Relaxed structures: Fm-3m Al(110) on I-42d ZnGeAs2(110)

4 cells of Al(110) on 1 of ZnGeAs2(110), with [1-11] along [1-11]; the film is strained by +0.5% and −0.8% in the plane and +0.3% along its normal. The learned potential PET-MAD placed the film on the substrate, for up to three pairs of terminations. DFT then relaxed up to 6 Å on each side of the interface, with the rest of the substrate held and the rest of the film rigid, and the same atoms of each slab alone.

The interface (Al36As24Ge12Zn12), relaxed in r2SCAN+rVV10:
84
Lattice="6.8673 0 0 -2.2105 6.5018 0 0 0 50.4" pbc="T T F"
As 1.345 3.976 7.333
As 5.852 0.654 7.566
Zn -0.749 3.065 8.105
Ge 1.511 6.154 8.128
Zn 2.263 3.311 9.554
As 2.325 0.848 9.679
As 4.605 4.05 9.704
Ge -2.172 6.493 9.663
As 5.754 0.795 11.687
Ge 5.752 3.236 11.691
As 1.192 4.051 11.666
Zn 1.238 6.501 11.701
Zn 0 0 13.685
As 2.3 0.815 13.688
Ge 2.328 3.251 13.685
As 4.626 4.062 13.682
Ge 3.434 0 15.684
As 5.731 0.811 15.687
Zn -1.105 3.251 15.684
As 1.195 4.066 15.682
Ge 0 0 17.684
As 2.297 0.811 17.681
Zn 2.328 3.251 17.684
As 4.629 4.066 17.686
Zn 3.434 0 19.683
As 5.734 0.815 19.681
Ge -1.105 3.251 19.683
As 1.192 4.062 19.686
Zn 0 0 21.682
As 2.3 0.815 21.685
Ge 2.328 3.251 21.682
As 4.626 4.062 21.68
Ge 3.434 0 23.682
As 5.731 0.811 23.684
Zn -1.105 3.251 23.682
As 1.195 4.066 23.679
As 2.306 0.813 25.684
Zn 2.32 3.243 25.651
As 4.61 4.047 25.678
Ge -2.197 6.484 25.676
As 1.114 4.099 27.575
Zn 3.425 0.02 27.713
As 5.764 0.78 27.692
Ge 5.73 3.227 27.682
Ge 2.166 3.314 29.593
Zn 0.136 0.05 29.654
As 4.593 3.993 29.724
As 2.584 0.865 29.849
Al 4.001 2.323 31.693
Al -0.568 5.787 31.811
Al 1.606 4.085 31.922
Al 6.2 0.798 31.979
Al -0.635 3.256 33.221
Al 3.984 4.807 33.225
Al 1.685 1.635 33.28
Al 1.717 6.479 33.276
Al 6.231 0.782 34.702
Al 3.962 2.415 34.683
Al 1.677 4.045 34.705
Al -0.593 5.664 34.695
Al 1.664 1.588 36.08
Al -0.609 3.221 36.079
Al 3.992 4.843 36.075
Al 1.714 6.471 36.087
Al 6.235 0.774 37.51
Al 3.966 2.399 37.51
Al 1.696 4.024 37.51
Al -0.573 5.65 37.51
Al 1.669 1.584 38.951
Al -0.601 3.209 38.951
Al 3.997 4.835 38.951
Al 1.728 6.46 38.951
Al 6.239 0.77 40.321
Al 3.97 2.395 40.321
Al 1.7 4.021 40.321
Al -0.569 5.646 40.321
Al 1.671 1.582 41.796
Al -0.598 3.207 41.796
Al 4 4.832 41.796
Al 1.73 6.458 41.796
Al 6.243 0.77 43.117
Al 3.973 2.395 43.117
Al 1.704 4.021 43.117
Al -0.566 5.646 43.117

The strained slab of Fm-3m Al(110) alone (Al36), relaxed in r2SCAN+rVV10:
36
Lattice="6.8673 0 0 -2.2105 6.5018 0 0 0 25.6" pbc="T T F"
Al 6.22 0.782 7.133
Al 3.951 2.407 7.133
Al 1.681 4.033 7.133
Al -0.588 5.658 7.133
Al 1.652 1.595 8.489
Al -0.618 3.22 8.489
Al 3.98 4.846 8.489
Al 1.711 6.471 8.489
Al 6.22 0.782 9.927
Al 3.95 2.408 9.927
Al 1.681 4.033 9.927
Al -0.589 5.659 9.927
Al 1.651 1.595 11.33
Al -0.619 3.221 11.33
Al 3.979 4.846 11.33
Al 1.71 6.472 11.33
Al 6.218 0.783 12.791
Al 3.949 2.409 12.791
Al 1.679 4.034 12.791
Al -0.59 5.66 12.791
Al 1.652 1.594 14.232
Al -0.618 3.219 14.232
Al 3.98 4.845 14.232
Al 1.711 6.47 14.232
Al 6.223 0.78 15.602
Al 3.953 2.405 15.602
Al 1.684 4.031 15.602
Al -0.586 5.656 15.602
Al 1.654 1.591 17.077
Al -0.615 3.217 17.077
Al 3.983 4.842 17.077
Al 1.713 6.468 17.077
Al 6.226 0.78 18.398
Al 3.957 2.405 18.398
Al 1.687 4.03 18.398
Al -0.582 5.656 18.398
